Cs3Na3P2 (R-3m)

Cs3Na3P2 was modelled from Cs3Li3As2 (R-3m; itself a constructed crystal) by replacing As by P, then replacing Li by Na.

Our DFT code relaxed the cell in r2SCAN, with our DFT code's soft PAW datasets, plane waves to 500 eV, Gaussian smearing of 0.02 eV. That geometry also served for the hybrid HSE06 (VASP). A copy was also relaxed with PBEsol (our DFT code).

Computing times, on virtual CPUs of a shared AMD EPYC server
Method | k-points | One run
r2SCAN (our DFT code) | 5×5×5 | 35 s on 1 CPU
PBEsol (our DFT code) | 5×5×5 | 20 s on 1 CPU
SCAN (GPAW) | 5×5×5 | not given
v2-sregTM (VASP) | 5×5×5 | not given
SCAN0 (VASP) | 3×3×3 | not given
HSE06 (VASP) | 3×3×3 | not given
One run is the wall time to compute the 8-atom cell from scratch, at fixed geometry with those k-points, plus any analysis of its bands, orbitals and charges, which differs between methods.

A machine-learned potential finds that this structure, once disturbed, distorts and gains at least 6 meV per atom. The formation energy's elemental references include orthorhombic P.

Property | Method and value
Band gap (eV) | r2SCAN gives 0.70, HSE06 gives 0.88, PBEsol gives 0.35
Formation energy (eV/atom) | r2SCAN gives −0.355, PBEsol gives −0.242
Volume per atom (Å³) | r2SCAN gives 38.71, PBEsol gives 36.99
Bulk modulus (GPa) | PBEsol gives 13
Harmonic-mean electron mass (m_e) | r2SCAN gives 0.203, PBEsol gives 0.152
Harmonic-mean hole mass (m_e) | PBEsol gives 1.64

In r2SCAN the gap is indirect; the valence edge is mainly P p. SCAN0 typically makes a semiconductor's gap 0.7 eV too wide. The hybrid SCAN0 in the program VASP disagrees on the band gap, giving 1.66 eV. BLYP in the program VASP disagrees on the volume per atom, giving 42.35 Å³.

At 0 K, r2SCAN finds a vibration that is very soft or unstable, though local-orbital PBEsol+D3 in the program SIESTA finds no imaginary vibration at the zone centre.

The crystal is trigonal, R-3m (No. 166, hexagonal axes), with a = 6.639 Å, c = 24.344 Å. Its sites are Na 9d (0, 1/2, 1/2); P 6c (0, 0, 0.2488); Cs 3a (0, 0, 0), 6c (0, 0, 0.3926).